Relaxed surfaces of TiZnPd2 (Fm-3m)

Miller indices refer to the conventional cell with roughly a = 6.2 Å. A slab's termination, or an adsorbate's site, needn't be the most stable one. Unless it was free, the lattice is the bulk crystal's, which may come from another functional.

A (110) slab (14 Pd, 7 Ti and 7 Zn atoms), relaxed in PBEsol:
28
Lattice="4.3392 0 0 0 6.1366 0 0 0 27.7177" pbc="T T F"
Zn 0 3.068 7.304
Ti 0 0 7.438
Pd 2.17 1.543 7.451
Pd 2.17 4.594 7.451
Zn 2.17 0 9.535
Pd 0 1.536 9.538
Ti 2.17 3.068 9.497
Pd 0 4.6 9.538
Ti 0 0 11.697
Pd 2.17 1.538 11.687
Zn 0 3.068 11.704
Pd 2.17 4.598 11.687
Zn 2.17 0 13.859
Pd 0 1.532 13.859
Ti 2.17 3.068 13.859
Pd 0 4.604 13.859
Ti 0 0 16.021
Pd 2.17 1.538 16.031
Zn 0 3.068 16.014
Pd 2.17 4.598 16.031
Zn 2.17 0 18.183
Pd 0 1.536 18.18
Ti 2.17 3.068 18.221
Pd 0 4.6 18.18
Ti 0 0 20.28
Pd 2.17 1.543 20.267
Pd 2.17 4.594 20.267
Zn 0 3.068 20.414

A (111) slab (16 Pd, 8 Ti and 8 Zn atoms), relaxed in PBEsol:
32
Lattice="4.3392 0 0 0 7.5158 0 0 0 28.8719" pbc="T T F"
Zn 0 2.425 7.551
Pd 2.17 1.213 8.362
Pd 0 4.896 8.431
Ti 2.17 3.651 9.065
Ti 0 7.471 9.145
Pd 2.17 6.193 9.835
Pd 0 2.427 10.168
Zn 2.17 1.13 10.902
Zn 0 4.972 10.959
Pd 2.17 3.671 11.738
Pd 0 7.445 11.803
Ti 2.17 6.173 12.582
Ti 0 2.476 12.739
Pd 2.17 1.181 13.505
Pd 0 5 13.617
Zn 2.17 3.732 14.404
Zn 0 0.026 14.468
Pd 2.17 6.273 15.254
Pd 0 2.577 15.367
Ti 2.17 1.281 16.133
Ti 0 5.101 16.29
Pd 0 0.087 17.134
Pd 2.17 3.829 17.069
Zn 2.17 6.301 17.913
Zn 0 2.627 17.97
Pd 2.17 1.331 18.704
Pd 0 5.081 19.037
Ti 2.17 3.803 19.727
Ti 0 0.106 19.807
Pd 2.17 6.378 20.441
Pd 0 2.545 20.51
Zn 2.17 1.333 21.321

A (331) slab (32 Pd, 16 Ti and 16 Zn atoms), relaxed in PBEsol:
64
Lattice="8.6785 0 0 2.1696 9.4571 0 0 0 25.9627" pbc="T T F"
Zn 4.779 2.882 7.568
Pd 6.983 1.482 7.754
Pd 2.639 1.355 7.959
Ti 4.859 0.103 8.156
Pd 4.804 7.95 8.44
Ti 2.571 9.364 8.395
Zn 2.615 6.47 8.652
Pd 9.076 7.909 8.666
Zn 6.916 6.426 8.81
Pd 4.753 4.985 9.189
Pd 9.076 5.07 9.197
Ti 2.598 3.596 9.324
Ti 6.87 3.488 9.435
Pd 9.121 2.185 9.552
Pd 4.622 1.968 10.026
Zn 6.95 0.628 10.114
Zn 2.444 0.412 10.294
Pd 6.941 8.578 10.48
Pd 2.422 8.329 10.687
Ti 4.748 7.048 10.771
Ti 8.845 6.834 11.045
Pd 2.513 5.552 11.143
Pd 6.677 5.362 11.382
Zn 8.879 3.977 11.533
Zn 4.51 3.988 11.66
Pd 2.358 2.581 11.789
Pd 6.638 2.502 11.96
Ti 8.896 1.112 12.082
Ti 4.359 0.935 12.429
Pd 8.854 9.124 12.499
Pd 4.301 8.862 12.73
Zn 6.632 7.576 12.87
Zn 2.046 7.356 13.093
Pd 4.378 6.07 13.233
Ti 2.15 4.54 13.533
Pd 8.503 5.808 13.463
Ti 6.291 4.364 13.881
Pd 8.55 2.973 14.003
Pd 4.15 2.894 14.174
Zn 1.998 1.488 14.303
Zn 6.308 1.498 14.43
Pd 8.51 0.114 14.58
Pd 6.165 9.38 14.82
Ti 8.512 8.098 14.917
Ti 3.931 7.885 15.192
Pd 6.257 6.603 15.275
Pd 1.738 6.354 15.482
Zn 4.065 5.063 15.669
Zn 8.238 4.847 15.849
Pd 1.887 3.507 15.937
Pd 6.066 3.29 16.41
Ti 8.317 1.987 16.528
Ti 3.91 1.88 16.638
Pd 6.112 0.405 16.766
Pd 1.756 0.49 16.774
Zn 10.441 8.507 17.152
Pd 8.281 7.023 17.297
Zn 6.064 8.462 17.311
Pd 3.875 6.983 17.523
Ti 6.107 5.568 17.568
Ti 1.65 5.373 17.807
Pd 3.869 4.12 18.004
Pd 8.204 3.993 18.208
Zn 1.73 2.593 18.394

A (211) slab (18 Pd, 9 Ti and 9 Zn atoms), relaxed in PBEsol:
36
Lattice="4.3392 0 0 0 10.6289 0 0 0 24.721" pbc="T T F"
Zn 0 5.451 7.41
Ti 0 0.102 7.521
Pd 0 8.054 7.474
Pd 0 2.837 7.617
Pd 2.17 9.75 8.439
Zn 2.17 1.79 8.54
Ti 2.17 7.069 8.472
Pd 2.17 4.484 8.658
Zn 0 8.838 9.848
Pd 0 0.859 9.893
Ti 0 3.535 9.946
Pd 0 6.161 9.928
Pd 2.17 7.888 11.015
Ti 2.17 10.576 11.038
Pd 2.17 2.614 11.155
Zn 2.17 5.263 11.176
Pd 0 9.743 12.285
Zn 0 1.771 12.361
Pd 0 4.428 12.436
Ti 0 7.086 12.361
Zn 2.17 8.909 13.545
Pd 2.17 0.929 13.566
Ti 2.17 3.596 13.683
Pd 2.17 6.284 13.706
Ti 0 0.008 14.775
Pd 0 2.684 14.828
Pd 0 8.011 14.793
Zn 0 5.334 14.873
Pd 2.17 9.688 16.063
Zn 2.17 1.753 16.181
Ti 2.17 7.103 16.249
Pd 2.17 4.422 16.282
Pd 0 0.706 17.104
Ti 0 3.441 17.2
Pd 0 6.117 17.247
Zn 0 8.72 17.311
